Relaxed surfaces of SiC (Fm-3m)

Miller indices refer to the conventional cell with roughly a = 4.0 Å. A slab's termination, or an adsorbate's site, needn't be the most stable one. Unless it was free, the lattice is the bulk crystal's, which may come from another functional.

A (331) slab (30 C and 30 Si atoms), relaxed in r2SCAN:
60
Lattice="2.8474 0 0 0 12.4117 0 0 0 27.5774" pbc="T T F"
Si 0 12.074 6.761
C 1.424 0.66 6.915
C 1.424 4.056 6.976
Si 0 4.996 7.227
C 0 10.364 7.379
Si 1.424 2.377 7.706
Si 0 8.545 7.953
C 0 6.642 8.059
Si 1.424 10.658 8.685
C 0 2.298 8.926
C 1.424 8.818 9.179
Si 1.424 6.492 9.311
Si 0 0.739 9.869
C 0 11.333 9.858
C 1.424 4.883 10.206
Si 1.424 3.054 10.419
Si 0 8.893 10.63
C 1.424 1.073 11.001
C 0 7.12 11.088
Si 0 5.202 11.378
Si 1.424 11.44 11.479
C 1.424 9.551 11.795
C 0 3.245 11.937
Si 1.424 7.34 12.415
Si 0 1.36 12.451
C 0 11.813 12.788
C 1.424 5.519 13.006
Si 1.424 3.619 13.286
Si 0 9.812 13.297
C 1.424 1.633 13.789
C 0 7.839 13.789
Si 0 5.866 14.28
Si 1.424 12.059 14.291
C 1.424 10.159 14.572
C 0 3.865 14.79
Si 0 1.906 15.127
Si 1.424 8.338 15.163
C 0 0.022 15.641
C 1.424 6.127 15.783
Si 1.424 4.238 16.098
Si 0 10.476 16.199
C 0 8.558 16.489
C 1.424 2.193 16.576
Si 0 6.785 16.947
Si 1.424 0.212 17.159
C 1.424 10.795 17.372
Si 0 2.527 17.709
C 0 4.345 17.719
Si 1.424 9.186 18.266
C 1.424 6.86 18.398
C 0 0.968 18.652
Si 1.424 5.02 18.893
C 0 9.036 19.518
Si 0 7.133 19.625
Si 1.424 0.889 19.871
C 0 5.314 20.198
Si 0 10.681 20.351
C 1.424 11.621 20.602
C 1.424 2.606 20.663
Si 0 3.603 20.816

A (331) slab (15 C and 15 Si atoms), relaxed in r2SCAN with the first 12 atoms held:
30
Lattice="2.8474 0 0 1.4237 6.2058 0 0 0 27.1155" pbc="T T F"
C 1.424 0.98 11.017
Si 2.847 5.226 11.479
C 2.847 3.266 11.941
Si 2.847 1.306 12.403
C 1.424 5.553 12.865
Si 1.424 3.593 13.327
C 1.424 1.633 13.789
Si 2.847 5.879 14.251
C 2.847 3.919 14.713
Si 2.847 1.96 15.174
C 0 0 15.636
Si 1.424 4.246 16.098
C 1.424 1.08 6.698
Si 2.847 0.082 6.985
C 1.424 4.513 7.446
Si 1.424 2.629 7.663
Si 2.847 4.575 8.729
C 2.847 2.601 8.981
Si 2.847 0.678 9.637
C 1.424 4.84 10.143
Si 1.424 2.958 10.595
C 1.424 2.264 16.402
Si 1.424 0.457 17.154
C 2.847 4.66 17.425
C 2.847 1.251 18.462
Si 2.847 3.231 18.643
Si 1.424 1.222 19.698
C 1.424 3.183 19.852
Si 1.424 4.886 20.541
C 2.847 5.869 20.654

A (311) slab (26 C and 26 Si atoms), relaxed in r2SCAN with the first 26 atoms held:
52
Lattice="4.9319 0 0 1.644 5.4524 0 0 0 29.5039" pbc="T T F"
Si 4.11 1.735 11.11
Si 4.932 4.461 11.11
C 0 0 11.717
C 0.822 2.726 11.717
Si 1.644 0.991 12.324
Si 2.466 3.718 12.324
C 3.288 1.983 12.931
C 4.11 4.709 12.931
Si 4.11 0.248 13.538
Si 4.932 2.974 13.538
C 0.822 1.239 14.145
C 1.644 3.965 14.145
Si 2.466 2.231 14.752
Si 3.288 4.957 14.752
C 3.288 0.496 15.359
C 4.11 3.222 15.359
Si 4.932 1.487 15.966
Si 5.754 4.213 15.966
C 1.644 2.478 16.573
C 2.466 5.205 16.573
Si 2.466 0.744 17.18
Si 3.288 3.47 17.18
C 4.11 1.735 17.787
C 4.932 4.461 17.787
Si 0 0 18.394
Si 0.822 2.726 18.394
C 5.442 2.59 6.011
C 3.046 4.849 6.447
Si 1.498 1.198 6.529
Si 1.513 3.975 6.606
Si 4.094 3.371 7.035
C 2.801 2.007 7.657
C 5.44 4.275 8.141
Si 3.651 0.668 8.675
Si 1.605 2.754 9.058
C 5.201 1.373 9.342
Si 2.696 5.356 10.122
C 2.735 0.567 10.369
C 3.05 3.5 10.365
C 1.882 0.961 19.139
C 2.197 3.894 19.135
Si 3.88 4.557 19.382
C 4.662 3.088 20.162
Si 3.327 1.707 20.446
Si 1.281 3.793 20.829
C 4.424 0.186 21.363
C 2.13 2.454 21.847
Si 0.838 1.09 22.469
Si 3.419 0.486 22.898
Si 3.433 3.263 22.975
C 3.53 5.064 23.057
C 4.421 1.871 23.493
